Relaxed structures from a DFT study of the reaction Si-O + HCl → Si-Cl + H-O of one molecule with one Si-O bond in organosilicate glass (SiCOH) with two methyl groups to three Si (modelled as Si27C18O45H54)

They can include metastable forms, forms that only their symmetry keeps from distorting, and reference structures, such as a clean host or a free molecule. Many lattices were held, and may come from another functional. Learned potentials proposed many of the starting structures, and made any amorphous part.

A cell of the film after the reaction (18 C, 1 Cl, 55 H, 45 O and 27 Si atoms), relaxed in r2SCAN+rVV10:
146
Lattice="12.1381 -0.1756 0.0355 -0.1779 12.2876 0.3125 0.0369 0.3095 12.2571" pbc="T T T"
O 0.014 0.845 0.071
O 1.179 7.276 0.191
H 10.889 5.143 0.335
Si 0.433 11.643 0.334
H 4.052 9.55 0.54
C 4.501 10.55 0.496
H 9.333 3.087 0.631
O 1.972 11.718 0.749
C 9.898 2.176 0.841
H 5.514 10.492 0.902
H 9.184 1.361 1.006
O 7.177 4.484 1.021
O 4.18 0.974 1.075
Si 10.732 9.247 1.146
Si 5.591 1.73 1.239
O 4.635 6.675 1.234
H 12.067 4.277 1.318
C 11.424 5.16 1.288
O 11.725 10.525 1.39
Si 3.436 11.727 1.422
Si 0.264 6.869 1.48
H 8.631 10.455 1.485
H 8.387 8.706 1.571
O 6.718 0.647 1.714
H 10.441 2.332 1.778
O 11.399 7.936 1.818
C 9.065 9.52 1.851
H 10.681 5.074 2.088
O 5.541 2.928 2.341
Si 6.65 4.128 2.542
O 1.227 6.657 2.771
Si 5.023 6.709 2.795
H 9.083 9.573 2.942
O 3.317 11.351 2.998
O 5.889 8.051 3.087
H 8.575 2.762 3.222
O 5.906 5.418 3.185
O 6.472 10.605 3.224
O 2.311 8.971 3.404
Si 6.812 12.177 3.437
O 8.567 0.021 3.475
C 8.046 3.631 3.622
H 8.765 4.455 3.71
O 3.688 6.718 3.708
Si 2.22 7.398 3.797
H 11.286 11.428 3.948
H 0.065 1.482 4.044
H 1.694 2.171 4.004
Si 5.958 9.328 4.069
Si 3.077 10.213 4.112
O 6.074 0.508 4.285
H 11.05 5.897 4.342
H 0.308 3.207 4.377
C 0.73 2.205 4.524
H 4.075 2.885 4.584
H 7.71 3.375 4.63
H 10.851 7.629 4.604
O 4.501 9.66 4.68
H 10.534 10.012 4.668
C 10.758 11.071 4.838
C 10.973 6.669 5.115
Si 9.217 12.023 5.166
H 5.553 3.553 5.286
O 1.666 7.269 5.304
O 6.987 9.005 5.279
C 4.761 2.814 5.433
O 2.238 10.793 5.35
O 9.669 1.17 5.545
Si 5.422 1.118 5.658
H 10.07 6.469 5.699
H 11.449 11.126 5.687
O 4.233 0.101 6.085
Si 0.346 6.791 6.132
O 8.225 11.174 6.164
Si 0.949 1.866 6.325
H 4.209 3.087 6.335
H 9.894 4.133 6.316
O 1.643 0.435 6.602
O 0.592 5.255 6.599
Si 7.641 9.722 6.583
H 3.72 5.52 6.685
Si 2.649 11.641 6.696
O 6.565 1.234 6.814
H 9.815 8.592 6.785
H 7.145 0.49 7.021
Si 10.059 1.794 7.002
O 1.906 3.007 6.984
C 9.482 3.531 7.132
H 8.389 3.578 7.094
O 11.672 1.702 7.163
O 0.212 7.746 7.441
C 8.894 8.649 7.372
H 8.493 7.638 7.495
Si 1.667 4.5 7.569
C 3.261 5.417 7.674
H 3.297 9.625 7.944
Cl 6.143 10.075 7.94
O 9.356 0.85 8.126
H 9.821 3.969 8.077
H 3.102 6.422 8.08
C 2.74 10.541 8.159
H 3.974 4.902 8.329
H 9.148 9.053 8.356
H 1.73 10.263 8.47
O 0.935 4.384 9.013
H 9.839 6.676 8.999
Si -0.047 7.846 9.041
H 3.222 11.047 9.002
O 11.755 9.238 9.38
H 7.234 4.034 9.538
Si 9.469 0.304 9.648
C 10.714 6.586 9.648
H 11.02 5.535 9.659
O 1.333 7.455 9.811
O 10.077 11.161 9.92
H 2.201 1.741 10.075
H 3.46 2.98 10.236
H 6.418 7.772 10.209
H 7.055 11.605 10.159
H 7.225 1.024 10.327
H 8.137 5.346 10.314
O 10.343 1.372 10.501
Si 1.232 3.942 10.545
C 7.74 4.337 10.462
Si 11.237 10.228 10.536
C 2.507 2.626 10.645
H 8.584 3.657 10.613
H 10.408 6.873 10.66
C 7.619 12.379 10.689
O 0.309 11.323 11.093
O 11.944 3.32 11.223
Si 1.945 6.874 11.186
O 3.526 7.199 11.164
O 1.719 5.281 11.335
C 6.29 7.877 11.292
H 6.104 8.934 11.504
O 5.26 5.236 11.569
H 2.688 2.322 11.679
H 4.598 11.148 11.698
H 7.683 12.09 11.745
Si 11.112 2.038 11.763
H 7.235 7.599 11.774
O 10.647 9.351 11.778
Si 6.553 4.28 11.858
Si 4.919 6.806 11.891
O 6.057 2.731 12.088

A cell of the film after the gas was taken out (18 C, 54 H, 45 O and 27 Si atoms), relaxed in r2SCAN+rVV10:
144
Lattice="12.1381 -0.1756 0.0355 -0.1779 12.2876 0.3125 0.0369 0.3095 12.2571" pbc="T T T"
O 12.048 0.642 0.148
H 10.849 5.12 0.351
C 4.438 10.564 0.421
Si 0.383 11.639 0.358
H 3.986 9.565 0.453
H 9.323 3.167 0.587
C 9.852 2.237 0.805
H 5.454 10.493 0.82
O 1.922 11.765 0.753
H 9.11 1.446 0.963
O 4.159 0.968 1.068
O 7.179 4.439 1.066
Si 10.756 9.173 1.17
Si 5.575 1.703 1.258
H 12.065 4.215 1.253
C 11.427 5.102 1.279
O 4.643 6.632 1.265
O 11.728 10.469 1.4
Si 3.4 11.729 1.392
Si 0.286 6.794 1.476
H 8.61 10.298 1.51
O 6.689 0.61 1.72
H 8.455 8.543 1.657
H 10.385 2.379 1.751
O 11.452 7.875 1.839
C 9.095 9.399 1.899
H 10.723 4.99 2.111
O 5.528 2.882 2.377
Si 6.647 4.07 2.583
O 1.265 6.554 2.75
Si 5.046 6.656 2.824
H 9.129 9.484 2.989
O 3.309 11.313 2.956
O 5.95 7.97 3.119
O 6.501 10.532 3.141
O 5.903 5.356 3.227
H 11.793 -0.061 3.315
H 8.543 2.679 3.315
O 2.328 8.903 3.3
Si 6.891 12.088 3.381
H 12.099 2.22 3.58
H 1.45 3.353 3.605
O 8.486 12.225 3.608
C 8.022 3.567 3.682
O 3.71 6.678 3.732
H 8.751 4.379 3.778
Si 2.236 7.346 3.758
H 11.202 10.541 3.912
Si 5.987 9.288 4.046
Si 3.075 10.142 4.033
C 0.564 3.055 4.177
O 6.26 0.372 4.347
H -0.017 3.96 4.383
H 10.928 6.2 4.357
C 11.181 11.538 4.357
O 4.504 9.617 4.595
H 7.645 3.336 4.684
H 10.795 7.894 4.843
Si 9.491 11.999 4.883
C 10.933 6.875 5.219
H 11.838 11.514 5.231
O 1.67 7.281 5.26
O 6.967 9.083 5.31
O 2.22 10.673 5.285
O 1.951 0.913 5.403
O 9.638 1.11 5.408
Si 1.063 2.216 5.741
H 10.068 6.629 5.846
O 8.904 10.793 5.806
Si 5.85 0.198 5.925
Si 0.358 6.912 6.146
H 10.15 4.092 6.197
Si 2.506 11.894 6.335
H 5.739 2.597 6.364
O 4.1 12.169 6.359
Si 7.602 10.072 6.456
O 11.909 1.581 6.665
O 1.982 3.19 6.67
O 0.554 5.391 6.684
H 3.746 5.632 6.748
C 6.222 1.741 6.848
Si 10.293 1.711 6.776
O 6.505 11.217 6.842
H 7.298 1.923 6.899
C 9.804 3.467 7.026
H 8.722 3.595 7.124
O 0.33 7.916 7.42
Si 1.69 4.55 7.505
H 8.855 8.352 7.599
C 3.264 5.48 7.72
H 5.837 1.672 7.871
H 10.278 3.843 7.94
C 8.071 9.054 7.902
H 0.787 11.256 7.938
O 9.76 0.783 7.993
C 1.86 11.463 7.993
H 3.098 6.463 8.172
H 7.212 8.476 8.253
H 3.959 4.926 8.362
H 2.345 10.568 8.396
H 8.46 9.654 8.729
H 2.005 12.282 8.705
O 0.983 4.172 8.919
H 9.881 6.745 8.879
Si 0 7.913 9.005
H 11.075 5.544 9.405
O 11.739 9.271 9.395
Si 9.526 0.319 9.523
C 10.769 6.59 9.501
H 7.029 11.858 9.532
H 7.235 4.128 9.558
O 1.36 7.506 9.804
C 7.736 0.217 9.928
H 7.263 1.204 9.908
O 10.01 11.13 10.019
H 2.235 1.641 10.246
H 3.478 2.909 10.286
H 6.468 7.702 10.269
H 8.213 5.323 10.42
O 10.273 1.372 10.502
Si 1.24 3.867 10.491
C 7.76 4.329 10.5
H 10.475 6.772 10.541
H 8.564 3.594 10.595
Si 11.208 10.212 10.577
C 2.527 2.583 10.723
O 0.268 11.336 11.111
O 11.946 3.268 11.172
O 1.696 5.255 11.208
Si 1.951 6.846 11.153
O 3.536 7.15 11.178
H 7.417 12.098 11.249
C 6.291 7.854 11.338
H 6.071 8.913 11.497
O 5.277 5.206 11.593
H 4.528 11.181 11.628
Si 11.064 2.035 11.75
H 2.707 2.382 11.782
O 10.667 9.283 11.802
Si 6.567 4.25 11.893
Si 4.924 6.77 11.922
H 7.222 7.62 11.867
O 6.062 2.705 12.111
O 1.225 7.512 12.438

A cell of the film with the gas or its products, at a minimum along the reaction's path (18 C, 1 Cl, 55 H, 45 O and 27 Si atoms), relaxed in r2SCAN+rVV10:
146
Lattice="12.1381 -0.1756 0.0355 -0.1779 12.2876 0.3125 0.0369 0.3095 12.2571" pbc="T T T"
H 10.804 5.231 0.186
O 2.128 11.798 0.355
C 4.584 10.464 0.531
H 9.369 3.048 0.643
H 4.103 9.484 0.65
C 9.978 2.159 0.825
O 4.282 0.971 0.922
Si 10.802 9.401 0.923
H 9.3 1.318 1.012
H 5.564 10.426 1.012
O 7.172 4.548 1.114
Si 5.665 1.731 1.213
H 11.939 4.357 1.212
C 11.307 5.247 1.156
H 8.38 9.239 1.2
O 11.946 10.548 1.151
Si 3.478 11.751 1.235
O 4.731 6.812 1.25
Si 0.156 6.942 1.386
H 8.926 10.915 1.377
O 11.289 8.028 1.626
C 9.171 9.874 1.613
O 6.763 0.638 1.726
H 10.549 2.332 1.743
H 10.537 5.174 1.932
O 5.542 2.896 2.346
Si 6.586 4.144 2.6
O 1.043 6.714 2.73
H 9.141 9.771 2.699
Si 4.974 6.744 2.839
O 3.1 11.446 2.784
O 5.75 5.385 3.23
O 2.162 9.027 3.239
O 6.503 10.554 3.193
H 8.55 2.856 3.311
O 5.873 8.008 3.323
O 8.626 -0.024 3.438
Si 6.88 12.12 3.409
O 3.552 6.779 3.599
C 7.968 3.691 3.713
Si 2.092 7.468 3.69
H 11.406 11.669 3.663
H 8.64 4.546 3.844
Si 2.887 10.315 3.901
H 0.196 1.484 4.052
H 1.889 1.991 4.116
Si 5.836 9.405 4.128
O 6.161 0.407 4.312
H 10.803 10.157 4.336
H 0.607 3.169 4.429
H 10.898 5.893 4.374
O 4.318 9.816 4.488
C 0.905 2.124 4.579
C 10.969 11.217 4.559
H 7.605 3.397 4.701
H 10.798 7.627 4.699
O 2.038 10.915 5.126
Si 9.387 11.99 5.065
C 10.917 6.645 5.169
O 1.595 7.371 5.217
H 11.713 11.259 5.359
O 9.719 1.145 5.487
O 6.645 9.31 5.522
H 10.056 6.475 5.823
O 4.051 0.15 5.889
Si 5.633 0.442 5.855
H 5.582 2.868 5.932
H 10.132 4.127 6.069
Si 0.361 6.743 6.074
O 8.616 10.963 6.067
Si 0.999 1.78 6.39
O 0.738 5.198 6.432
Si 2.546 11.556 6.549
C 5.993 2.088 6.582
H 3.844 5.355 6.612
O 1.584 0.303 6.736
H 7.071 2.241 6.683
Si 7.265 10.305 6.667
Si 10.097 1.839 6.913
C 9.672 3.628 6.926
H 8.598 3.828 6.908
O 6.196 11.512 6.998
O 1.96 2.918 7.058
O 11.69 1.675 7.164
O 0.275 7.633 7.422
Si 1.739 4.466 7.5
H 2.181 9.347 7.479
H 5.534 2.196 7.568
C 3.361 5.334 7.595
H 3.867 9.831 7.679
C 2.832 10.187 7.742
H 10.091 4.076 7.834
H 3.226 6.37 7.927
H 8.02 8.348 7.887
O 9.276 1.056 8.082
C 7.578 9.31 8.168
H 4.04 4.839 8.298
H 6.632 9.105 8.677
H 2.622 10.475 8.775
H 5.121 11.963 8.846
O 0.944 4.5 8.922
H 8.255 9.804 8.869
H 9.832 6.897 8.972
Si -0.002 7.897 8.99
O 11.839 9.318 9.179
Cl 4.51 0.33 9.319
Si 9.485 0.365 9.533
H 7.324 4.247 9.601
H 10.92 5.669 9.641
C 10.696 6.74 9.628
O 10.153 11.272 9.629
O 1.366 7.546 9.801
H 2.182 1.838 9.995
H 3.425 3.092 10.131
H 7.117 11.552 10.055
H 6.533 7.58 10.21
Si 11.303 10.352 10.285
H 7.261 0.891 10.443
O 10.332 1.377 10.471
Si 1.197 4.027 10.458
C 7.814 4.504 10.548
H 8.203 5.522 10.458
C 2.484 2.728 10.558
H 10.404 7.054 10.635
C 7.693 12.277 10.636
H 8.663 3.825 10.672
O 0.36 11.473 10.822
O 11.899 3.379 11.099
Si 1.944 6.929 11.174
O 3.535 7.203 11.2
C 6.319 7.852 11.247
O 1.657 5.346 11.294
H 6.101 8.923 11.286
H 2.686 2.431 11.59
O 10.7 9.517 11.554
H 7.849 11.849 11.633
Si 11.144 2.068 11.687
O 5.269 5.251 11.65
H 4.756 10.95 11.718
H 7.231 7.675 11.83
Si 6.609 4.351 11.924
Si 4.941 6.835 11.916
O 6.204 2.772 12.106
O 0.148 1.218 12.189
Si 0.596 12.032 12.334
O 1.21 7.645 12.428

A cell of the film with the gas or its products, at a minimum along the reaction's path (18 C, 1 Cl, 55 H, 45 O and 27 Si atoms), relaxed in r2SCAN+rVV10:
146
Lattice="12.1381 -0.1756 0.0355 -0.1779 12.2876 0.3125 0.0369 0.3095 12.2571" pbc="T T T"
H 10.611 5.197 0.318
C 4.345 10.417 0.649
O 1.914 11.821 0.658
H 9.188 3.028 0.764
Si 10.535 9.431 0.775
H 3.849 9.455 0.828
O 4.211 0.952 0.948
C 9.813 2.149 0.939
H 8.102 9.231 0.851
H 8.59 10.936 0.947
O 5.159 7.016 1.029
O 7.107 4.513 1.126
H 5.359 10.36 1.054
O 11.664 10.558 1.128
H 9.16 1.308 1.189
Si 5.587 1.73 1.229
C 11.118 5.287 1.283
C 8.843 9.921 1.273
H 11.792 4.434 1.382
Si 3.346 11.769 1.393
Si 12.018 6.876 1.452
O 10.923 8.071 1.566
O 6.707 0.669 1.759
H 10.433 2.356 1.819
H 10.354 5.221 2.066
O 5.43 2.906 2.346
H 8.736 9.886 2.359
Si 6.44 4.18 2.594
Si 4.984 6.871 2.623
O 0.796 6.969 2.753
O 3.432 7 3.042
O 3.119 11.552 2.995
O 5.543 5.436 3.103
O 5.862 8.043 3.312
O 6.424 10.625 3.283
O 2.006 9.209 3.38
Si 6.899 12.171 3.437
H 8.361 2.953 3.525
H 11.558 11.865 3.482
Si 2.029 7.596 3.569
O 8.501 12.226 3.651
C 7.748 3.811 3.823
H 10.964 10.24 3.799
H 8.408 4.676 3.954
Si 2.88 10.383 4.072
H 1.023 1.034 4.16
Si 5.82 9.406 4.166
C 11.113 11.227 4.25
O 6.332 0.556 4.39
H 2.539 1.893 4.442
H 1.017 2.793 4.415
H 11.006 5.97 4.492
O 4.291 9.744 4.562
C 1.481 1.848 4.723
H 7.3 3.58 4.793
H 10.929 7.684 4.921
Si 9.526 11.878 4.885
O 1.83 7.237 5.129
H 11.832 11.103 5.067
C 11.099 6.678 5.319
O 9.867 0.96 5.432
O 2.15 10.963 5.389
O 6.682 9.231 5.516
H 10.581 3.922 5.723
O 8.847 10.72 5.807
Si 5.92 0.42 5.967
H 10.307 6.463 6.044
Si 0.61 6.759 6.101
O 4.172 12.335 6.327
H 5.62 2.798 6.421
Si 1.308 1.657 6.546
H 9.008 3.8 6.525
C 10.067 3.54 6.609
O 0.947 5.234 6.561
Si 7.511 10.185 6.557
H 7.297 2.287 6.742
Si 10.331 1.732 6.787
C 6.247 2.001 6.837
Si 2.856 11.494 6.771
O 6.586 11.474 6.938
O 2.017 0.297 7.133
O 11.901 1.419 7.071
H 4.012 5.318 7.124
O 2.061 2.914 7.257
O 0.624 7.762 7.381
H 3.059 9.142 7.4
H 10.482 4.057 7.482
Si 1.798 4.45 7.711
H 8.29 8.206 7.7
H 6.014 1.909 7.901
C 3.231 10.095 7.91
O 9.449 1.183 8.036
C 3.405 5.291 8.035
C 7.941 9.19 8.028
H 4.275 10.135 8.235
H 3.238 6.324 8.361
H 8.729 9.662 8.621
H 9.927 7.113 8.744
H 7.068 9.041 8.666
H 3.199 0.612 8.788
H 3.983 4.777 8.812
H 2.598 10.12 8.802
Si 0.136 8.008 8.903
O 0.833 4.422 9.021
O 11.979 9.428 9.114
H 10.968 5.77 9.262
Si 9.452 0.352 9.427
C 10.78 6.842 9.374
H 7.012 11.731 9.355
Cl 4.266 0.499 9.514
O 10.242 11.342 9.518
H 7.318 4.231 9.614
H 5.638 7.504 9.559
O 1.395 7.615 9.858
Si 11.35 10.409 10.226
C 7.566 12.144 10.202
H 7.194 0.729 10.263
H 10.491 7.037 10.413
H 2.102 1.899 10.486
H 8.182 5.5 10.494
O 10.061 1.264 10.621
H 3.24 3.244 10.632
Si 0.928 4.049 10.601
C 7.793 4.479 10.57
C 5.826 7.851 10.581
H 5.529 8.904 10.642
H 8.643 3.803 10.701
H 6.904 7.794 10.766
O 0.359 11.511 10.89
C 2.27 2.864 10.969
H 7.582 11.396 11.003
O 11.598 3.347 11.096
Si 1.712 6.959 11.296
O 1.21 5.435 11.395
O 10.645 9.522 11.404
O 3.294 7.034 11.522
O 5.246 5.25 11.609
Si 10.911 2.032 11.762
Si 4.872 6.836 11.774
H 4.441 10.866 11.823
Si 6.563 4.329 11.925
H 2.348 2.68 12.044
O 6.117 2.76 12.111
O 12.116 1.064 12.271
O 0.914 7.77 12.444
Si 0.435 12.054 12.429

A cell of the film with the gas or its products, at a minimum along the reaction's path (18 C, 1 Cl, 55 H, 45 O and 27 Si atoms), relaxed in r2SCAN+rVV10:
146
Lattice="12.1381 -0.1756 0.0355 -0.1779 12.2876 0.3125 0.0369 0.3095 12.2571" pbc="T T T"
O 0.143 0.873 0.121
H 10.836 5.157 0.295
H 4.189 9.548 0.647
C 4.631 10.55 0.591
O 2.109 11.733 0.654
H 9.39 3.007 0.833
O 7.282 4.509 1.04
H 5.631 10.509 1.028
O 4.279 0.991 1.099
C 10.046 2.161 1.054
Si 10.781 9.334 1.076
O 4.82 6.812 1.169
H 9.417 1.309 1.338
Si 5.688 1.756 1.263
H 12.011 4.305 1.296
C 11.367 5.186 1.251
O 11.881 10.515 1.344
Si 0.21 6.891 1.436
Si 3.52 11.747 1.433
H 8.388 9.009 1.468
H 8.81 10.73 1.49
O 11.339 7.961 1.727
O 6.799 0.682 1.79
C 9.143 9.732 1.796
H 10.655 2.429 1.922
H 10.62 5.11 2.048
O 5.614 2.977 2.339
Si 6.71 4.19 2.549
O 1.156 6.686 2.742
Si 5.07 6.787 2.756
H 9.164 9.716 2.889
O 3.272 11.396 3.003
O 5.938 5.484 3.152
O 5.885 8.123 3.179
H 8.629 2.854 3.316
O 2.273 8.988 3.341
O 6.439 10.677 3.376
Si 6.854 12.232 3.53
O 8.596 0.042 3.6
O 3.667 6.734 3.561
C 8.071 3.72 3.684
Si 2.204 7.41 3.724
H 8.771 4.556 3.796
H 1.575 2.036 3.995
Si 2.995 10.233 4.086
H 11.326 11.489 4.132
H 12 1.438 4.15
Si 5.899 9.383 4.189
H 4.029 3.036 4.288
O 6.133 0.661 4.353
H 0.385 3.283 4.406
H 11.007 5.928 4.383
C 0.652 2.229 4.554
H 10.937 7.677 4.598
H 7.698 3.469 4.682
O 4.4 9.7 4.709
H 10.54 10.062 4.808
C 10.77 11.117 4.998
C 11.008 6.725 5.134
C 4.605 2.969 5.215
H 5.421 3.694 5.159
O 1.716 7.258 5.253
O 2.092 10.781 5.303
Si 9.209 12.035 5.319
O 6.853 9.067 5.446
Si 5.199 1.269 5.523
O 9.607 1.197 5.694
O 4.001 0.245 5.813
H 10.112 6.609 5.753
H 11.436 11.15 5.867
H 3.958 3.243 6.05
Si 0.405 6.806 6.112
H 9.925 4.202 6.256
O 8.236 11.155 6.276
Si 0.881 1.884 6.353
O 1.488 0.404 6.619
O 0.643 5.266 6.582
Si 2.525 11.672 6.609
H 3.738 5.52 6.748
Si 7.45 9.825 6.772
O 1.91 2.983 6.989
Si 10.024 1.911 7.097
C 9.495 3.669 7.11
H 8.405 3.768 7.072
H 9.472 8.478 7.098
O 11.639 1.809 7.233
Cl 6.332 1.324 7.262
O 0.306 7.767 7.419
Si 1.672 4.482 7.579
C 3.281 5.369 7.732
C 8.548 8.654 7.659
H 8.048 7.691 7.806
H 3.663 9.884 7.832
O 6.233 10.284 7.756
H 6.003 11.224 7.773
H 9.855 4.155 8.023
C 2.906 10.637 8.068
H 3.135 6.355 8.186
O 9.348 1.098 8.324
H 3.989 4.81 8.355
H 2.003 10.135 8.424
H 8.822 9.058 8.639
H 3.285 11.257 8.889
O 0.894 4.362 8.999
H 9.87 6.798 8.97
Si 0.023 7.88 9.013
O 11.891 9.283 9.352
H 7.386 3.97 9.579
H 11.019 5.606 9.604
C 10.746 6.665 9.609
Si 9.481 0.279 9.709
O 1.38 7.431 9.792
O 10.217 11.238 9.753
H 7.139 11.414 9.935
H 6.254 7.744 9.96
H 2.176 1.714 10.105
H 3.403 2.993 10.189
H 8.195 5.375 10.293
H 7.191 0.67 10.497
Si 1.166 3.91 10.535
C 7.858 4.353 10.491
Si 11.333 10.31 10.456
C 2.473 2.624 10.639
H 10.46 6.947 10.629
C 7.645 12.079 10.643
H 8.742 3.737 10.687
O 10.237 1.215 10.795
C 6.228 7.907 11.043
O 0.388 11.412 11.037
O 11.871 3.261 11.181
Si 1.93 6.831 11.185
O 3.517 7.092 11.193
H 5.998 8.963 11.21
O 1.626 5.252 11.339
H 7.231 7.714 11.442
O 5.36 5.24 11.593
H 7.734 11.545 11.597
H 2.695 2.355 11.675
O 10.679 9.483 11.703
Si 4.976 6.815 11.832
H 4.759 11.121 11.788
Si 11.137 1.994 11.888
Si 6.662 4.295 11.878
O 6.18 2.738 12.112
O 1.198 7.584 12.421
Si 0.591 11.981 12.554

A cell of the film after the reaction (18 C, 1 Cl, 55 H, 45 O and 27 Si atoms), relaxed in r2SCAN+rVV10:
146
Lattice="12.1381 -0.1756 0.0355 -0.1779 12.2876 0.3125 0.0369 0.3095 12.2571" pbc="T T T"
O 0.179 0.9 0.118
H 10.833 5.183 0.336
C 4.673 10.53 0.498
H 4.197 9.543 0.559
O 2.179 11.793 0.57
H 9.42 2.996 0.937
H 5.667 10.46 0.945
O 4.405 0.988 0.988
C 10.11 2.173 1.144
O 7.332 4.551 1.1
Si 10.834 9.395 1.073
Si 5.809 1.739 1.232
O 4.775 6.799 1.182
H 12.031 4.336 1.312
C 11.378 5.21 1.284
O -0.147 10.702 1.287
Si 3.6 11.765 1.331
H 9.521 1.317 1.491
Si 0.213 6.922 1.453
H 8.453 9.131 1.547
H 8.899 10.843 1.454
O 11.341 7.997 1.71
O 6.898 0.658 1.789
C 9.226 9.86 1.812
H 10.763 2.483 1.965
H 10.643 5.122 2.091
O 5.685 2.938 2.325
Si 6.719 4.192 2.584
O 1.148 6.749 2.771
Si 5.048 6.775 2.767
H 9.277 9.908 2.903
O 3.365 11.426 2.906
O 5.861 5.44 3.168
O 5.93 8.076 3.17
O 2.287 9.058 3.325
O 6.535 10.625 3.304
H 8.628 2.901 3.458
Si 6.919 12.183 3.52
O 3.656 6.795 3.591
O 8.638 0.019 3.671
Si 2.199 7.487 3.738
C 8.036 3.762 3.784
H 8.714 4.611 3.927
H 1.487 1.828 3.993
H 3.742 2.434 4.042
Si 3.07 10.296 4.015
Si 5.959 9.363 4.144
O 6.131 0.544 4.327
H 11.894 1.423 4.297
H 0.472 3.208 4.441
H 10.983 5.992 4.383
H 11.362 11.421 4.362
C 0.639 2.137 4.612
H 10.886 7.736 4.624
O 4.459 9.725 4.636
H 4.943 3.483 4.789
H 7.608 3.516 4.762
H 10.495 9.999 4.946
C 4.282 2.632 4.971
C 10.983 6.779 5.145
O 2.223 10.936 5.226
C 10.737 11.042 5.177
O 1.694 7.376 5.266
O 6.883 9.077 5.431
Si 9.191 12.012 5.424
Si 5.24 1.176 5.519
O 9.636 1.173 5.781
H 3.577 2.918 5.753
H 10.099 6.638 5.776
Si 0.39 6.865 6.107
H 11.342 11.038 6.092
H 10.211 4.137 6.185
Si 0.957 1.838 6.409
O 8.151 11.188 6.36
O 0.663 5.317 6.528
O 4.154 12.263 6.454
O 1.76 0.46 6.679
Si 2.662 11.599 6.657
H 3.775 5.429 6.802
Si 7.338 9.854 6.808
O 1.881 3.034 7.02
Cl 6.48 1.743 7.056
C 9.765 3.693 7.08
H 8.687 3.881 7.059
Si 10.126 1.895 7.156
O 11.723 1.613 7.308
H 9.353 8.569 7.298
O 0.274 7.78 7.443
H 5.425 10.945 7.362
Si 1.635 4.537 7.579
H 3.398 9.519 7.725
O 6.046 10.278 7.697
C 3.255 5.393 7.766
C 8.392 8.728 7.8
H 7.91 7.755 7.934
H 10.193 4.199 7.952
C 2.752 10.359 7.995
H 3.12 6.422 8.116
H 1.75 9.978 8.2
O 9.383 1.223 8.427
H 3.906 4.877 8.481
H 8.598 9.156 8.786
H 3.134 10.802 8.921
O 0.795 4.428 8.968
H 9.839 6.851 8.993
Si 0.001 7.903 9.038
O 11.885 9.312 9.354
H 7.524 4.073 9.628
Si 9.456 0.289 9.743
H 10.952 5.664 9.691
C 10.704 6.728 9.65
O 10.225 11.281 9.728
H 7.094 11.505 9.732
O 1.358 7.444 9.812
H 2.096 1.737 10.02
H 6.257 7.666 9.979
H 3.304 3.032 10.078
H 8.213 5.535 10.354
Si 11.341 10.362 10.443
H 7.159 0.622 10.501
Si 1.067 3.921 10.491
C 7.956 4.49 10.545
C 7.594 12.041 10.547
C 2.391 2.649 10.551
H 8.884 3.945 10.749
H 10.406 7.056 10.653
O 10.155 1.126 10.946
O 0.408 11.461 11.004
O 11.778 3.229 11.121
C 6.186 7.884 11.05
Si 1.9 6.806 11.192
O 3.498 6.987 11.19
H 5.91 8.937 11.152
O 1.518 5.242 11.334
H 7.638 11.378 11.419
H 7.183 7.755 11.491
H 2.644 2.382 11.58
O 5.401 5.211 11.647
O 10.694 9.553 11.704
H 4.82 11.091 11.695
Si 11.117 1.976 11.929
Si 6.754 4.334 11.919
Si 4.958 6.775 11.852
O 6.359 2.748 12.114
O 1.216 7.582 12.441
Si 0.65 12.018 12.519
